Relaxed structures: Pm-3m AuZn(100) on P-6m2 WC(10-10)

4 cells of AuZn(100) on 5 of WC(10-10), with [001] along [1-21-6]; the film is strained by +3.4% and +0.9% in the plane and −3.7% along its normal. The learned potential PET-MAD placed the film on the substrate, for up to three pairs of terminations. DFT then relaxed up to 6 Å on each side of the interface, with the rest of the substrate held and the rest of the film rigid, and the same atoms of each slab alone.

The interface (16 Au, 25 C, 25 W and 16 Zn atoms), relaxed in r2SCAN+rVV10:
82
Lattice="-5.6658 2.9049 0 -2.8329 -5.8098 0 0 0 36" pbc="T T F"
W -5.668 -2.905 6.507
W -2.835 -2.905 6.507
W -5.668 0 6.507
W -2.835 0 6.507
W -0.002 0 6.507
C -4.253 -4.358 7.234
C -7.086 -1.453 7.234
C -4.253 -1.453 7.234
C -1.42 -1.453 7.234
C -4.253 1.452 7.234
W -2.834 -4.357 8.938
W -5.667 -1.452 8.938
W -2.834 -1.452 8.938
W -5.667 1.452 8.938
W -2.834 1.452 8.938
C -7.087 -2.905 9.794
C -4.254 -2.905 9.794
C -1.421 -2.905 9.794
C -4.254 0 9.794
C -1.421 0 9.794
W -5.666 -2.905 11.468
W -2.833 -2.905 11.468
W -5.666 0 11.468
W -2.833 0 11.468
W 0 0 11.468
C -4.249 -4.357 12.307
C -7.082 -1.452 12.307
C -4.249 -1.452 12.307
C -1.416 -1.452 12.307
C -4.249 1.452 12.307
W -5.664 -4.356 13.982
W -2.833 -4.357 13.984
W -5.667 -1.453 13.982
W -2.832 -1.449 13.986
W -5.666 1.45 13.986
C -7.082 -2.907 14.82
C -4.249 -2.902 14.82
C -1.418 -2.904 14.825
C -4.249 0 14.813
C -1.415 0 14.825
W -2.834 -5.796 16.501
W -5.666 -2.904 16.502
W -2.832 -2.918 16.501
W -5.665 -0.009 16.497
W -2.834 0.011 16.497
C -4.255 -4.331 17.217
C -7.077 -1.477 17.217
C -4.205 -1.44 17.199
C -4.293 1.441 17.198
C -1.416 -1.451 17.28
Zn -2.83 -1.141 18.956
Zn -5.667 1.152 18.956
Zn -4.295 -3.536 19.086
Zn -7.038 -2.256 19.089
Au -5.024 -1.232 20.463
Au -3.476 1.256 20.464
Au -2.096 -3.031 20.575
Au -0.742 0.141 20.571
Zn -4.337 -3.487 21.972
Zn -6.997 -2.304 21.972
Zn -2.807 -0.826 21.984
Zn -5.696 0.847 21.984
Au -2.114 -2.957 23.49
Au -4.962 -1.387 23.492
Au -0.722 0.074 23.489
Au -3.54 1.409 23.492
Zn -4.25 -3.62 24.97
Zn -7.083 -2.167 24.97
Zn -2.834 -0.715 24.97
Zn -5.667 0.737 24.97
Au -2.126 -2.894 26.45
Au -4.959 -1.442 26.45
Au -0.71 0.011 26.45
Au -3.542 1.463 26.45
Zn -4.253 -3.626 28.082
Zn -7.086 -2.173 28.082
Zn -2.837 -0.721 28.082
Zn -5.67 0.732 28.082
Au -2.13 -2.903 29.417
Au -4.963 -1.451 29.417
Au -0.714 0.002 29.417
Au -3.547 1.454 29.417

The strained slab of Pm-3m AuZn(100) alone (16 Au and 16 Zn atoms), relaxed in r2SCAN+rVV10:
32
Lattice="-5.6658 2.9049 0 -2.8329 -5.8098 0 0 0 24" pbc="T T F"
Zn -6.874 -2.869 6.697
Zn -4.432 -3.426 6.916
Zn -5.665 0.994 6.935
Au -1.953 -3.442 6.985
Zn -2.704 -1.082 7.179
Au -5.133 -1.292 8.231
Au -0.648 0.252 8.229
Au -3.442 1.114 8.381
Zn -4.264 -3.47 9.802
Zn -7.053 -2.235 9.78
Zn -5.759 0.86 9.813
Zn -2.768 -0.893 9.905
Au -2.104 -2.979 11.261
Au -5.001 -1.376 11.29
Au -0.705 0.102 11.289
Au -3.535 1.424 11.327
Zn -4.252 -3.613 12.812
Zn -7.085 -2.16 12.812
Zn -2.835 -0.708 12.812
Zn -5.668 0.745 12.812
Au -2.127 -2.887 14.291
Au -4.96 -1.434 14.291
Au -0.711 0.018 14.291
Au -3.544 1.471 14.291
Zn -4.255 -3.618 15.924
Zn -7.087 -2.166 15.924
Zn -2.838 -0.713 15.924
Zn -5.671 0.739 15.924
Au -2.131 -2.896 17.259
Au -4.964 -1.443 17.259
Au -0.715 0.009 17.259
Au -3.548 1.461 17.259

The interface (16 Au, 25 C, 25 W and 16 Zn atoms), relaxed in r2SCAN+rVV10:
82
Lattice="-5.6658 2.9049 0 -2.8329 -5.8098 0 0 0 36" pbc="T T F"
W -5.668 -2.905 6.546
W -2.835 -2.905 6.546
W -5.668 0 6.546
W -2.835 0 6.546
W -0.002 0 6.546
C -4.253 -4.358 7.272
C -7.086 -1.453 7.272
C -4.253 -1.453 7.272
C -1.42 -1.453 7.272
C -4.253 1.452 7.272
W -2.834 -4.357 8.977
W -5.667 -1.452 8.977
W -2.834 -1.452 8.977
W -5.667 1.452 8.977
W -2.834 1.452 8.977
C -7.087 -2.905 9.833
C -4.254 -2.905 9.833
C -1.421 -2.905 9.833
C -4.254 0 9.833
C -1.421 0 9.833
W -5.666 -2.905 11.507
W -2.833 -2.905 11.507
W -5.666 0 11.507
W -2.833 0 11.507
W 0 0 11.507
C -4.249 -4.357 12.345
C -7.082 -1.452 12.345
C -4.249 -1.452 12.345
C -1.416 -1.452 12.345
C -4.249 1.452 12.345
W -2.832 -4.357 14.019
W -5.665 -1.451 14.025
W -2.833 -1.453 14.02
W -5.664 1.455 14.02
W -2.833 1.453 14.025
C -7.08 -0.001 14.847
C -1.418 0.003 14.847
C -7.082 -2.903 14.865
C -4.248 -2.904 14.864
C -4.248 0.001 14.862
W -2.837 -5.805 16.542
W -5.665 -2.903 16.547
W -2.826 -2.905 16.542
W -5.667 0.003 16.54
W -2.83 0 16.542
C -1.415 -1.451 17.12
C -4.267 -4.372 17.241
C -4.229 -1.468 17.246
C -7.062 -1.433 17.245
C -4.268 1.473 17.248
Au -3.676 -2.042 19.244
Au -6.513 -0.81 19.241
Au -2.006 0.883 19.246
Au -4.822 2.074 19.243
Zn -1.423 -1.41 20.544
Zn -2.832 -4.348 20.724
Zn -4.247 0.017 20.671
Zn -5.677 -2.861 20.783
Au -3.494 -2.144 22.126
Au -6.377 -0.626 22.129
Au -2.135 0.713 22.134
Au -5.006 2.179 22.131
Zn -2.833 -4.331 23.644
Zn -5.672 -2.865 23.627
Zn -1.424 -1.415 23.679
Zn -4.251 0.023 23.657
Au -3.545 -2.147 25.159
Au -6.378 -0.694 25.159
Au -2.129 0.758 25.159
Au -4.962 2.211 25.159
Zn -2.837 -4.325 26.605
Zn -5.669 -2.872 26.605
Zn -1.42 -1.42 26.605
Zn -4.253 0.033 26.605
Au -3.545 -2.149 28.2
Au -6.378 -0.696 28.2
Au -2.128 0.756 28.2
Au -4.961 2.208 28.2
Zn -2.837 -4.326 29.451
Zn -5.67 -2.874 29.451
Zn -1.421 -1.421 29.451
Zn -4.253 0.031 29.451

The strained slab of Pm-3m AuZn(100) alone (16 Au and 16 Zn atoms), relaxed in r2SCAN+rVV10:
32
Lattice="-5.6658 2.9049 0 -2.8329 -5.8098 0 0 0 24" pbc="T T F"
Au -3.48 -2.338 6.859
Au -6.566 -0.725 6.852
Au -2.169 0.992 6.86
Au -4.765 2.288 6.851
Zn -1.369 -1.272 7.94
Zn -4.289 -0.074 7.922
Zn -5.619 -2.718 8.339
Zn -2.872 -4.438 8.352
Au -3.455 -2.078 9.831
Au -6.378 -0.56 9.828
Au -2.215 0.72 9.828
Au -4.946 2.101 9.823
Zn -2.84 -4.342 11.264
Zn -5.658 -2.829 11.265
Zn -1.403 -1.37 11.354
Zn -4.259 0.013 11.359
Au -3.54 -2.132 12.841
Au -6.373 -0.679 12.841
Au -2.124 0.773 12.841
Au -4.957 2.226 12.841
Zn -2.832 -4.31 14.287
Zn -5.665 -2.857 14.287
Zn -1.415 -1.405 14.287
Zn -4.248 0.048 14.287
Au -3.54 -2.134 15.882
Au -6.373 -0.681 15.882
Au -2.124 0.771 15.882
Au -4.956 2.224 15.882
Zn -2.832 -4.311 17.133
Zn -5.665 -2.858 17.133
Zn -1.416 -1.406 17.133
Zn -4.248 0.046 17.133
